Relaxed structures from a DFT study of W substituting for Sc at the Σ5 (310)[001] symmetric tilt grain boundary in L12 Al3Sc

They can include metastable forms and reference structures, such as a clean host or a free molecule. Learned potentials proposed many of the starting structures, and made any amorphous part.

A periodic cell (Al132Sc43W), relaxed in r2SCAN with the first 24 atoms held:
176
Lattice="8.1732 0 0 4.0866 12.923 0 0 0 29.1493" pbc="T T T"
Al 3.065 8.679 0.652
Al 7.152 8.679 0.652
Al 3.065 2.18 0.864
Al 7.152 2.18 0.864
Al 1.022 0.281 1.239
Al 5.108 0.281 1.239
Al 5.108 6.674 1.205
Al 9.195 6.674 1.205
Al 3.065 4.714 1.862
Al 7.152 4.714 1.862
Sc 7.152 11.267 1.947
Sc 11.238 11.267 1.947
Al 3.065 8.885 27.265
Al 7.152 8.885 27.265
Al 3.065 2.257 27.366
Al 7.152 2.257 27.366
Sc 5.108 10.694 28.375
Sc 9.195 10.694 28.375
Al 7.152 12.734 28.604
Al 11.238 12.734 28.604
Sc 5.108 3.984 28.725
Sc 9.195 3.984 28.725
Al 3.065 6.12 28.768
Al 7.152 6.12 28.768
Al 5.108 9.315 2.435
Al 9.194 9.315 2.435
Al 1.021 2.924 2.508
Al 5.109 2.924 2.508
Sc 3.065 7.363 3.218
Sc 7.151 7.364 3.221
Al 3.066 0.928 3.259
Al 7.151 0.929 3.259
Al 5.108 5.439 3.858
Al 9.193 5.439 3.857
Al 5.106 11.917 3.854
Al 9.196 11.918 3.854
Sc 3.064 3.532 4.545
Sc 7.152 3.533 4.546
Al 7.15 9.956 4.498
Al 11.237 9.958 4.493
Al 1.02 1.577 5.158
Al 5.109 1.577 5.158
Al 5.107 8.029 5.153
Al 9.195 8.029 5.153
Al 3.062 6.102 5.823
Al 7.149 6.104 5.822
Sc 7.15 12.555 5.801
Sc 11.237 12.554 5.8
Al 5.108 10.611 6.446
Al 9.192 10.611 6.447
Al 5.104 4.171 6.479
Al 9.197 4.171 6.48
Al 3.064 2.22 7.119
Al 7.15 2.225 7.114
Sc 3.063 8.674 7.104
Sc 7.15 8.676 7.133
Al 1.022 0.279 7.735
Al 5.103 0.28 7.735
Al 5.104 6.752 7.762
Al 9.194 6.752 7.763
Sc 3.062 4.825 8.434
Sc 7.148 4.824 8.433
Al 11.236 11.249 8.384
Al 7.149 11.255 8.376
Al 1.02 2.866 9.065
Al 5.103 2.866 9.064
Al 5.072 9.321 9.067
Al 9.225 9.32 9.067
Sc 3.063 0.886 9.684
Sc 7.149 0.905 9.653
Al 7.148 7.385 9.741
Al 3.062 7.45 9.789
Al 5.081 11.889 10.297
Al 9.217 11.888 10.297
Al 5.098 5.5 10.365
Al 9.197 5.5 10.366
W 11.235 10.047 10.824
Sc 7.148 9.958 10.91
Al 3.061 3.445 11.005
Al 7.148 3.456 11.002
Al 1.01 1.52 11.635
Al 5.114 1.519 11.636
Al 5.012 8.135 11.759
Al 9.287 8.134 11.761
Al 11.235 12.479 12.248
Sc 7.147 6.064 12.338
Al 7.149 12.444 12.322
Sc 3.063 5.992 12.375
Al 5.116 4.044 12.678
Al 9.18 4.046 12.679
Al 5.037 10.639 12.736
Al 9.262 10.64 12.735
Sc 3.061 2.194 13.754
Sc 7.148 2.238 13.789
Al 0.988 0.159 13.989
Al 5.136 0.159 13.989
Sc 3.062 8.916 14.133
Sc 7.149 8.968 14.109
Al 5.099 6.811 14.169
Al 9.201 6.809 14.168
Al 5.094 4.239 15.214
Al 9.208 4.237 15.215
Al 5.078 10.72 15.408
Al 9.219 10.72 15.407
Al 3.064 6.242 15.77
Al 7.151 6.237 15.751
Al 7.151 12.591 15.753
Al 11.236 12.63 15.813
Al 5.109 8.196 16.424
Al 9.193 8.195 16.422
Sc 1.029 1.634 16.493
Sc 5.099 1.635 16.492
Al 3.064 3.596 16.998
Al 7.151 3.594 16.981
Al 7.15 9.989 17.052
Al 11.236 9.99 17.07
Sc 5.112 5.55 17.781
Sc 9.189 5.55 17.781
Al 5.113 11.981 17.81
Al 9.189 11.982 17.809
Al 3.065 1 18.408
Al 7.152 0.999 18.404
Al 3.065 7.476 18.416
Al 7.151 7.481 18.414
Al 1.018 2.956 19.047
Al 5.112 2.957 19.047
Sc 5.109 9.391 19.102
Sc 9.192 9.391 19.101
Al 3.064 4.893 19.71
Al 7.15 4.894 19.712
Al 7.151 11.342 19.718
Al 11.237 11.345 19.713
Sc 1.022 0.364 20.348
Sc 5.109 0.364 20.348
Al 5.108 6.827 20.379
Al 9.194 6.828 20.379
Al 3.064 2.312 20.994
Al 7.15 2.311 20.998
Al 3.065 8.76 21.036
Al 7.152 8.76 21.037
Sc 5.109 4.255 21.67
Sc 9.194 4.255 21.671
Al 5.108 10.707 21.675
Al 9.196 10.707 21.675
Al 3.065 6.191 22.31
Al 7.152 6.191 22.311
Al 7.152 12.643 22.298
Al 11.238 12.644 22.297
Al 1.023 1.668 22.934
Al 5.107 1.668 22.934
Sc 5.109 8.128 22.99
Sc 9.196 8.128 22.99
Al 3.065 3.62 23.61
Al 7.152 3.62 23.61
Al 7.152 10.068 23.636
Al 11.239 10.068 23.635
Sc 5.108 12.023 24.243
Sc 9.196 12.023 24.243
Al 5.109 5.556 24.311
Al 9.194 5.556 24.311
Al 3.066 1.018 24.873
Al 7.152 1.017 24.873
Al 3.066 7.452 24.935
Al 7.153 7.452 24.935
Sc 1.022 2.958 25.48
Sc 5.108 2.958 25.48
Al 5.108 9.479 25.586
Al 9.195 9.479 25.586
Al 7.151 11.399 26.223
Al 11.238 11.399 26.223
Al 3.065 4.856 26.338
Al 7.152 4.856 26.338
Al 1.021 0.441 26.892
Al 5.108 0.441 26.892
Sc 5.108 6.896 26.939
Sc 9.195 6.895 26.939

A periodic cell (Al132Sc43W), relaxed in r2SCAN with the first 24 atoms held:
176
Lattice="8.1732 0 0 4.0866 12.923 0 0 0 29.1493" pbc="T T T"
Al 3.065 8.679 0.652
Al 7.152 8.679 0.652
Al 3.065 2.18 0.864
Al 7.152 2.18 0.864
Al 1.022 0.281 1.239
Al 5.108 0.281 1.239
Al 5.108 6.674 1.205
Al 9.195 6.674 1.205
Al 3.065 4.714 1.862
Al 7.152 4.714 1.862
Sc 7.152 11.267 1.947
Sc 11.238 11.267 1.947
Al 3.065 8.885 27.265
Al 7.152 8.885 27.265
Al 3.065 2.257 27.366
Al 7.152 2.257 27.366
Sc 5.108 10.694 28.375
Sc 9.195 10.694 28.375
Al 7.152 12.734 28.604
Al 11.238 12.734 28.604
Sc 5.108 3.984 28.725
Sc 9.195 3.984 28.725
Al 3.065 6.12 28.768
Al 7.152 6.12 28.768
Al 5.108 9.315 2.435
Al 9.195 9.315 2.437
Al 1.022 2.921 2.51
Al 5.109 2.921 2.509
Sc 3.065 7.363 3.222
Sc 7.151 7.363 3.222
Al 3.064 0.924 3.263
Al 7.152 0.925 3.263
Al 5.108 5.435 3.859
Al 9.194 5.435 3.859
Al 5.107 11.915 3.859
Al 9.194 11.915 3.86
Sc 3.065 3.524 4.548
Sc 7.152 3.524 4.548
Al 7.15 9.958 4.499
Al 11.237 9.959 4.499
Al 1.022 1.572 5.169
Al 5.108 1.571 5.169
Al 5.107 8.025 5.157
Al 9.194 8.025 5.157
Al 3.063 6.091 5.824
Al 7.15 6.091 5.824
Sc 7.149 12.553 5.808
Sc 11.238 12.553 5.807
Al 5.107 4.159 6.482
Al 9.194 4.157 6.483
Al 5.107 10.611 6.454
Al 9.194 10.611 6.454
Al 3.065 2.21 7.13
Al 7.149 2.21 7.13
Sc 3.064 8.674 7.119
Sc 7.149 8.674 7.12
Al 1.019 0.28 7.765
Al 5.106 0.28 7.761
Al 5.106 6.734 7.751
Al 9.193 6.734 7.752
Sc 3.062 4.793 8.435
Sc 7.149 4.793 8.435
Al 7.15 11.26 8.4
Al 11.236 11.26 8.4
Al 1.019 2.853 9.087
Al 5.106 2.852 9.091
Al 5.106 9.31 9.066
Al 9.192 9.307 9.068
Sc 3.062 0.904 9.72
Sc 7.151 0.904 9.72
Al 3.064 7.378 9.743
Al 7.148 7.378 9.743
Al 9.193 11.913 10.337
Al 5.105 5.473 10.36
Al 9.191 5.473 10.362
Al 5.106 11.916 10.352
Sc 11.234 9.973 10.95
Al 3.055 3.451 11.034
Al 7.156 3.451 11.034
Sc 7.152 9.974 10.95
Al 1.021 1.537 11.71
Al 5.107 1.519 11.704
Al 5.105 8.063 11.769
Al 9.192 8.066 11.776
Sc 3.068 6.034 12.338
Sc 7.144 6.035 12.337
Al 7.141 12.493 12.396
Al 11.246 12.493 12.395
Al 5.106 4.05 12.699
Al 9.192 4.075 12.726
Al 5.106 10.652 12.825
Al 9.194 10.681 12.842
Sc 3.06 2.25 13.834
Sc 7.153 2.25 13.836
Al 5.106 0.193 14.115
Sc 3.062 8.846 14.141
Sc 7.152 8.848 14.142
Al 1.02 0.261 14.166
Al 5.107 6.712 14.205
Al 9.193 6.711 14.171
Al 5.109 4.168 15.244
Al 9.196 4.056 15.264
Al 5.105 10.667 15.425
Al 9.195 10.661 15.458
Al 3.048 6.161 15.774
Al 7.168 6.161 15.775
Al 7.09 12.749 15.875
Al 11.3 12.747 15.877
Al 5.109 8.15 16.431
Al 9.195 8.132 16.419
Sc 5.11 1.663 16.556
W 1.024 1.676 16.682
Al 3.03 3.541 16.999
Al 7.188 3.54 17.001
Al 7.138 10.007 17.035
Al 11.249 10.006 17.036
Sc 5.109 5.506 17.787
Sc 9.195 5.528 17.787
Al 9.198 12.015 17.771
Al 5.109 12.057 17.76
Al 3.035 1.028 18.409
Al 7.184 1.027 18.408
Al 3.068 7.472 18.398
Al 7.149 7.472 18.398
Al 1.022 2.955 19.067
Al 5.111 2.959 19.073
Sc 5.108 9.408 19.071
Sc 9.194 9.415 19.06
Al 3.063 4.894 19.716
Al 7.154 4.893 19.715
Al 7.147 11.357 19.684
Al 11.242 11.357 19.685
Sc 5.11 0.369 20.326
Sc 1.024 0.367 20.355
Al 5.11 6.834 20.365
Al 9.195 6.838 20.369
Al 3.066 2.317 21.007
Al 7.151 2.317 21.007
Al 3.065 8.769 21.014
Al 7.152 8.769 21.014
Sc 5.109 4.261 21.666
Sc 9.196 4.257 21.668
Al 5.109 10.711 21.662
Al 9.195 10.714 21.657
Al 3.062 6.199 22.303
Al 7.155 6.199 22.302
Al 7.152 12.645 22.293
Al 11.241 12.645 22.292
Al 1.023 1.668 22.938
Al 5.108 1.668 22.929
Sc 5.109 8.132 22.978
Sc 9.196 8.136 22.979
Al 3.064 3.623 23.608
Al 7.154 3.624 23.608
Al 7.153 10.072 23.624
Al 11.24 10.072 23.623
Sc 5.109 12.021 24.239
Sc 9.196 12.023 24.234
Al 5.109 5.561 24.307
Al 9.196 5.561 24.306
Al 3.066 1.019 24.869
Al 7.153 1.019 24.868
Al 3.067 7.456 24.929
Al 7.153 7.456 24.928
Sc 1.022 2.961 25.479
Sc 5.109 2.961 25.477
Al 5.108 9.48 25.582
Al 9.195 9.481 25.581
Al 7.152 11.399 26.219
Al 11.238 11.399 26.219
Al 3.065 4.858 26.335
Al 7.152 4.858 26.335
Al 1.022 0.442 26.89
Al 5.108 0.442 26.888
Sc 5.108 6.896 26.935
Sc 9.195 6.896 26.932

A periodic cell (Al132Sc43W), relaxed in r2SCAN with the first 24 atoms held:
176
Lattice="8.1732 0 0 4.0866 12.923 0 0 0 29.1493" pbc="T T T"
Al 3.065 8.679 0.652
Al 7.152 8.679 0.652
Al 3.065 2.18 0.864
Al 7.152 2.18 0.864
Al 1.022 0.281 1.239
Al 5.108 0.281 1.239
Al 5.108 6.674 1.205
Al 9.195 6.674 1.205
Al 3.065 4.714 1.862
Al 7.152 4.714 1.862
Sc 7.152 11.267 1.947
Sc 11.238 11.267 1.947
Al 3.065 8.885 27.265
Al 7.152 8.885 27.265
Al 3.065 2.257 27.366
Al 7.152 2.257 27.366
Sc 5.108 10.694 28.375
Sc 9.195 10.694 28.375
Al 7.152 12.734 28.604
Al 11.238 12.734 28.604
Sc 5.108 3.984 28.725
Sc 9.195 3.984 28.725
Al 3.065 6.12 28.768
Al 7.152 6.12 28.768
Al 5.108 9.32 2.433
Al 9.195 9.319 2.433
Al 1.022 2.926 2.504
Al 5.108 2.926 2.505
Sc 3.065 7.371 3.216
Sc 7.152 7.371 3.218
Al 3.065 0.931 3.257
Al 7.152 0.93 3.258
Al 5.107 5.443 3.852
Al 9.194 5.442 3.851
Al 5.107 11.924 3.853
Al 9.194 11.923 3.854
Sc 3.065 3.533 4.54
Sc 7.152 3.534 4.54
Al 7.15 9.97 4.491
Al 11.237 9.97 4.492
Al 5.106 8.038 5.146
Al 9.196 8.038 5.146
Al 1.022 1.585 5.158
Al 5.108 1.585 5.158
Al 3.064 6.104 5.808
Al 7.15 6.103 5.815
Sc 7.15 12.569 5.796
Sc 11.237 12.572 5.798
Al 5.106 10.63 6.443
Al 9.196 10.63 6.443
Al 5.108 4.175 6.466
Al 9.193 4.175 6.467
Al 3.063 2.233 7.114
Al 7.149 2.236 7.123
Sc 3.063 8.686 7.111
Sc 7.15 8.692 7.102
Al 5.112 6.756 7.733
Al 9.186 6.756 7.734
Al 1.02 0.305 7.751
Al 5.106 0.306 7.75
Sc 3.062 4.815 8.404
Sc 7.149 4.819 8.433
Al 7.149 11.284 8.385
Al 11.235 11.291 8.376
Al 5.111 9.33 9.038
Al 9.188 9.331 9.038
Al 1.013 2.889 9.083
Al 5.11 2.889 9.082
Sc 3.062 0.95 9.695
Sc 7.149 0.953 9.71
Al 3.062 7.399 9.706
Al 7.15 7.4 9.708
Al 5.092 5.511 10.338
Al 9.204 5.51 10.338
Al 5.11 11.942 10.32
Al 9.189 11.942 10.319
Sc 7.15 9.967 10.919
Sc 11.236 9.996 10.895
Al 3.061 3.529 11.016
Al 7.148 3.516 11.061
Al 1.031 1.609 11.683
Al 5.094 1.611 11.684
Al 5.062 8.068 11.76
Al 9.237 8.068 11.76
W 3.062 6.124 12.036
Sc 7.149 6.096 12.32
Al 7.149 12.504 12.322
Al 11.236 12.511 12.329
Al 5.008 4.199 12.734
Al 9.287 4.198 12.734
Al 5.1 10.675 12.795
Al 9.199 10.675 12.795
Sc 3.062 2.244 13.836
Sc 7.15 2.279 13.812
Al 1.015 0.196 14.038
Al 5.11 0.195 14.037
Al 4.95 6.668 14.062
Al 9.349 6.668 14.063
Sc 7.148 8.826 14.114
Sc 3.064 8.887 14.113
Al 5.135 4.171 15.296
Al 9.169 4.17 15.296
Al 5.107 10.686 15.43
Al 9.192 10.687 15.429
Al 7.151 6.231 15.702
Al 7.151 12.612 15.816
Al 11.238 12.619 15.818
Al 3.066 6.222 15.889
Al 5.115 8.122 16.36
Al 9.189 8.123 16.36
Sc 1.022 1.61 16.545
Sc 5.109 1.61 16.545
Al 3.066 3.561 17.034
Al 7.152 3.576 17.017
Al 11.237 9.948 17.047
Al 7.15 9.952 17.049
Sc 5.112 5.524 17.808
Sc 9.193 5.524 17.807
Al 5.11 11.955 17.821
Al 9.194 11.956 17.821
Al 3.066 0.969 18.436
Al 7.153 0.976 18.432
Al 3.066 7.447 18.433
Al 7.152 7.444 18.405
Al 1.029 2.932 19.083
Al 5.105 2.932 19.082
Sc 5.111 9.364 19.085
Sc 9.192 9.364 19.085
Al 3.065 4.873 19.735
Al 7.152 4.874 19.727
Al 7.151 11.316 19.719
Al 11.238 11.313 19.718
Sc 1.021 0.338 20.361
Sc 5.112 0.338 20.361
Al 5.111 6.811 20.386
Al 9.194 6.812 20.386
Al 3.065 2.289 21.019
Al 7.152 2.293 21.017
Al 3.065 8.746 21.035
Al 7.152 8.737 21.031
Sc 5.111 4.24 21.687
Sc 9.194 4.24 21.687
Al 5.111 10.685 21.674
Al 9.194 10.685 21.674
Al 3.065 6.177 22.319
Al 7.152 6.179 22.322
Al 7.153 12.625 22.305
Al 11.239 12.623 22.304
Al 1.022 1.652 22.945
Al 5.111 1.653 22.945
Sc 5.109 8.115 22.993
Sc 9.196 8.115 22.993
Al 3.066 3.609 23.619
Al 7.152 3.608 23.619
Al 7.153 10.055 23.637
Al 11.24 10.055 23.638
Sc 5.109 12.009 24.245
Sc 9.196 12.009 24.245
Al 5.109 5.547 24.318
Al 9.195 5.548 24.318
Al 3.066 1.007 24.878
Al 7.153 1.006 24.879
Al 3.067 7.445 24.938
Al 7.153 7.445 24.939
Sc 1.021 2.952 25.483
Sc 5.109 2.952 25.484
Al 5.108 9.472 25.588
Al 9.196 9.472 25.587
Al 7.151 11.394 26.224
Al 11.238 11.394 26.224
Al 3.066 4.851 26.341
Al 7.152 4.852 26.341
Al 1.022 0.438 26.895
Al 5.108 0.437 26.895
Sc 5.107 6.892 26.94
Sc 9.196 6.892 26.94

A periodic cell (Al132Sc43W), relaxed in r2SCAN with the first 24 atoms held:
176
Lattice="8.1732 0 0 4.0866 12.923 0 0 0 29.1493" pbc="T T T"
Al 3.065 8.679 0.652
Al 7.152 8.679 0.652
Al 3.065 2.18 0.864
Al 7.152 2.18 0.864
Al 1.022 0.281 1.239
Al 5.108 0.281 1.239
Al 5.108 6.674 1.205
Al 9.195 6.674 1.205
Al 3.065 4.714 1.862
Al 7.152 4.714 1.862
Sc 7.152 11.267 1.947
Sc 11.238 11.267 1.947
Al 3.065 8.885 27.265
Al 7.152 8.885 27.265
Al 3.065 2.257 27.366
Al 7.152 2.257 27.366
Sc 5.108 10.694 28.375
Sc 9.195 10.694 28.375
Al 7.152 12.734 28.604
Al 11.238 12.734 28.604
Sc 5.108 3.984 28.725
Sc 9.195 3.984 28.725
Al 3.065 6.12 28.768
Al 7.152 6.12 28.768
Al 5.108 9.313 2.434
Al 9.194 9.314 2.436
Al 1.022 2.922 2.509
Al 5.108 2.92 2.509
Sc 3.064 7.361 3.223
Sc 7.152 7.361 3.222
Al 3.066 0.925 3.261
Al 7.152 0.926 3.262
Al 5.107 5.434 3.859
Al 9.194 5.434 3.861
Al 5.107 11.914 3.857
Al 9.194 11.914 3.857
Sc 3.065 3.525 4.547
Sc 7.152 3.525 4.548
Al 7.152 9.956 4.497
Al 11.235 9.956 4.497
Al 1.022 1.573 5.164
Al 5.108 1.571 5.164
Al 5.107 8.021 5.158
Al 9.194 8.021 5.157
Al 3.063 6.089 5.827
Al 7.15 6.089 5.827
Sc 7.15 12.553 5.8
Sc 11.237 12.553 5.8
Al 5.107 10.607 6.448
Al 9.194 10.607 6.447
Al 5.107 4.159 6.485
Al 9.194 4.16 6.484
Al 3.064 2.213 7.126
Al 7.15 2.213 7.125
Sc 3.064 8.666 7.122
Sc 7.15 8.666 7.122
Al 1.02 0.278 7.751
Al 5.107 0.278 7.751
Al 5.106 6.73 7.761
Al 9.193 6.73 7.758
Sc 3.062 4.794 8.442
Sc 7.148 4.794 8.442
Al 7.148 11.258 8.384
Al 11.237 11.258 8.384
Al 1.018 2.855 9.087
Al 5.106 2.854 9.088
Al 5.106 9.304 9.06
Al 9.193 9.311 9.053
Sc 3.061 0.903 9.7
Sc 7.15 0.903 9.699
Al 3.063 7.37 9.762
Al 7.149 7.37 9.762
Al 5.105 11.909 10.326
Al 9.193 11.911 10.324
Al 5.105 5.468 10.385
Al 9.191 5.473 10.382
Sc 7.15 9.973 10.927
Sc 11.235 9.972 10.928
Al 3.063 3.447 11.044
Al 7.147 3.447 11.044
Al 1.019 1.527 11.686
Al 5.106 1.527 11.681
Al 5.106 8.067 11.778
Al 9.192 8.073 11.772
Al 7.149 12.485 12.35
Al 11.236 12.485 12.35
Sc 3.061 6.027 12.386
Sc 7.151 6.027 12.386
Al 5.106 4.044 12.721
Al 9.191 4.051 12.729
Al 5.106 10.662 12.826
Al 9.193 10.668 12.812
Sc 3.054 2.253 13.841
Sc 7.158 2.252 13.839
Al 1.019 0.185 14.061
Al 5.106 0.198 14.068
Al 9.193 6.848 14.14
Al 5.107 6.807 14.193
Sc 3.06 8.908 14.19
Sc 7.155 8.908 14.189
Al 5.109 4.288 15.261
Al 9.198 4.308 15.289
Al 9.192 10.734 15.448
Al 5.106 10.708 15.48
Al 3.014 6.254 15.813
Al 7.202 6.255 15.814
Al 7.154 12.672 15.84
Al 11.235 12.673 15.839
Sc 1.022 1.687 16.524
Sc 5.11 1.705 16.54
Al 9.196 8.119 16.465
Al 5.109 8.165 16.451
Al 3.034 3.663 17.03
Al 7.184 3.664 17.03
Al 7.171 9.975 17.072
Al 11.217 9.976 17.072
Sc 5.109 5.564 17.81
Al 5.11 12.014 17.821
Al 9.196 12.018 17.82
W 9.197 5.497 17.881
Al 3.064 1.035 18.425
Al 7.155 1.035 18.424
Al 3.012 7.445 18.388
Al 7.206 7.445 18.389
Al 1.024 3.007 19.062
Al 5.111 2.985 19.071
Sc 5.108 9.382 19.084
Sc 9.195 9.409 19.106
Al 3.035 4.907 19.695
Al 7.184 4.908 19.693
Al 7.15 11.357 19.711
Al 11.24 11.357 19.711
Al 9.197 6.811 20.343
Sc 1.024 0.386 20.352
Sc 5.11 0.389 20.354
Al 5.109 6.83 20.373
Al 3.064 2.331 21.003
Al 7.154 2.33 21.003
Al 3.061 8.758 21.021
Al 7.155 8.759 21.022
Sc 5.11 4.271 21.662
Sc 9.196 4.265 21.689
Al 5.109 10.714 21.665
Al 9.195 10.713 21.67
Al 3.065 6.2 22.3
Al 7.153 6.2 22.299
Al 7.151 12.65 22.297
Al 11.242 12.65 22.296
Al 1.022 1.678 22.941
Al 5.109 1.682 22.938
Sc 5.109 8.128 22.967
Sc 9.196 8.128 22.974
Al 3.067 3.627 23.613
Al 7.152 3.627 23.613
Al 7.154 10.071 23.627
Al 11.238 10.071 23.627
Sc 5.109 12.027 24.24
Sc 9.196 12.026 24.236
Al 5.108 5.56 24.306
Al 9.195 5.561 24.309
Al 3.067 1.022 24.872
Al 7.152 1.022 24.872
Al 3.066 7.459 24.929
Al 7.155 7.459 24.928
Sc 1.022 2.964 25.484
Sc 5.108 2.964 25.48
Al 5.108 9.48 25.58
Al 9.195 9.481 25.582
Al 7.152 11.398 26.219
Al 11.237 11.398 26.219
Al 3.065 4.859 26.336
Al 7.153 4.859 26.336
Al 1.022 0.442 26.891
Al 5.108 0.443 26.89
Sc 5.108 6.897 26.937
Sc 9.195 6.895 26.932

A periodic cell (Al132Sc43W), relaxed in r2SCAN with the first 24 atoms held:
176
Lattice="8.1732 0 0 4.0866 12.923 0 0 0 29.1493" pbc="T T T"
Al 3.065 8.679 0.652
Al 7.152 8.679 0.652
Al 3.065 2.18 0.864
Al 7.152 2.18 0.864
Al 1.022 0.281 1.239
Al 5.108 0.281 1.239
Al 5.108 6.674 1.205
Al 9.195 6.674 1.205
Al 3.065 4.714 1.862
Al 7.152 4.714 1.862
Sc 7.152 11.267 1.947
Sc 11.238 11.267 1.947
Al 3.065 8.885 27.265
Al 7.152 8.885 27.265
Al 3.065 2.257 27.366
Al 7.152 2.257 27.366
Sc 5.108 10.694 28.375
Sc 9.195 10.694 28.375
Al 7.152 12.734 28.604
Al 11.238 12.734 28.604
Sc 5.108 3.984 28.725
Sc 9.195 3.984 28.725
Al 3.065 6.12 28.768
Al 7.152 6.12 28.768
Al 5.108 9.307 2.433
Al 9.195 9.307 2.433
Al 1.022 2.915 2.505
Al 5.108 2.915 2.505
Sc 3.065 7.35 3.219
Sc 7.152 7.35 3.217
Al 3.067 0.916 3.258
Al 7.152 0.916 3.259
Al 5.108 5.42 3.855
Al 9.195 5.42 3.856
Al 5.108 11.901 3.853
Al 9.194 11.902 3.854
Sc 3.066 3.507 4.542
Sc 7.152 3.507 4.542
Al 7.15 9.939 4.49
Al 11.238 9.939 4.493
Al 5.108 8.002 5.149
Al 9.195 8.002 5.149
Al 1.023 1.551 5.16
Al 5.107 1.551 5.159
Al 3.065 6.066 5.819
Al 7.15 6.067 5.816
Sc 7.151 12.528 5.791
Sc 11.237 12.529 5.798
Al 5.111 10.58 6.442
Al 9.191 10.579 6.443
Al 5.107 4.134 6.474
Al 9.196 4.133 6.474
Al 3.064 2.177 7.123
Al 7.151 2.186 7.113
Sc 3.063 8.635 7.115
Sc 7.15 8.634 7.105
Al 1.027 0.24 7.745
Al 5.099 0.24 7.746
Al 5.11 6.701 7.756
Al 9.19 6.7 7.757
Sc 3.063 4.759 8.427
Sc 7.149 4.761 8.419
Al 7.15 11.213 8.385
Al 11.236 11.223 8.376
Al 5.111 9.272 9.041
Al 9.187 9.273 9.041
Al 1.02 2.82 9.077
Al 5.104 2.82 9.076
Sc 3.063 0.841 9.709
Sc 7.149 0.875 9.661
Al 3.062 7.322 9.753
Al 7.149 7.333 9.753
Al 5.091 11.859 10.334
Al 9.206 11.859 10.332
Al 5.109 5.435 10.371
Al 9.188 5.434 10.371
Sc 11.235 9.916 10.891
Al 3.062 3.404 11.022
Al 7.148 3.425 11.013
Sc 7.149 9.915 10.964
Al 1.01 1.482 11.661
Al 5.114 1.482 11.662
Al 5.088 8.038 11.746
Al 9.21 8.038 11.746
Al 11.236 12.503 12.274
Sc 3.062 5.999 12.387
Sc 7.149 6.035 12.42
Al 7.149 12.372 12.405
Al 5.1 3.998 12.678
Al 9.197 3.997 12.677
Al 4.936 10.542 12.849
Al 9.361 10.542 12.849
Sc 3.063 2.168 13.787
Sc 7.148 2.243 13.809
Al 0.99 0.146 14.052
Al 5.134 0.144 14.052
Sc 7.149 9.021 14.136
Al 5.045 6.975 14.162
Al 9.253 6.974 14.164
W 3.063 8.869 14.408
Al 5.066 4.386 15.181
Al 9.239 4.384 15.181
Al 4.938 10.69 15.407
Al 9.361 10.69 15.407
Al 7.15 6.358 15.73
Al 3.064 6.4 15.829
Al 7.151 12.645 15.805
Al 11.238 12.758 15.869
Sc 1.031 1.754 16.49
Sc 5.098 1.753 16.489
Al 5.055 8.234 16.456
Al 9.247 8.233 16.456
Al 7.151 3.701 16.946
Al 3.065 3.685 17.009
Al 7.15 10.054 16.997
Al 11.237 9.983 17.108
Sc 5.12 5.607 17.794
Sc 9.183 5.608 17.794
Al 5.104 12.043 17.772
Al 9.199 12.043 17.773
Al 3.066 1.074 18.399
Al 7.152 1.072 18.402
Al 7.151 7.532 18.434
Al 3.065 7.511 18.472
Al 1.019 3.012 19.052
Al 5.112 3.012 19.052
Sc 5.118 9.447 19.108
Sc 9.183 9.448 19.107
Al 3.064 4.938 19.723
Al 7.151 4.941 19.721
Al 7.151 11.395 19.696
Al 11.238 11.393 19.713
Sc 1.026 0.404 20.341
Sc 5.106 0.404 20.341
Al 5.112 6.872 20.391
Al 9.191 6.872 20.391
Al 3.065 2.35 20.996
Al 7.151 2.349 21.001
Al 3.065 8.799 21.042
Al 7.152 8.803 21.043
Sc 5.11 4.289 21.678
Sc 9.193 4.288 21.679
Al 5.11 10.745 21.675
Al 9.194 10.745 21.674
Al 3.065 6.223 22.316
Al 7.152 6.224 22.317
Al 7.152 12.676 22.296
Al 11.238 12.674 22.294
Al 1.024 1.694 22.935
Al 5.107 1.694 22.934
Sc 5.109 8.158 22.996
Sc 9.196 8.158 22.996
Al 3.065 3.643 23.613
Al 7.152 3.643 23.615
Al 7.153 10.095 23.638
Al 11.239 10.094 23.638
Sc 5.109 12.043 24.244
Sc 9.197 12.043 24.244
Al 5.109 5.577 24.314
Al 9.195 5.577 24.314
Al 3.066 1.034 24.87
Al 7.152 1.034 24.87
Al 3.066 7.469 24.936
Al 7.153 7.469 24.937
Sc 1.022 2.972 25.482
Sc 5.108 2.972 25.482
Al 5.108 9.494 25.589
Al 9.195 9.494 25.589
Al 7.151 11.408 26.224
Al 11.238 11.407 26.223
Al 3.065 4.865 26.338
Al 7.152 4.866 26.338
Al 1.022 0.449 26.894
Al 5.108 0.449 26.894
Sc 5.107 6.903 26.94
Sc 9.195 6.903 26.94
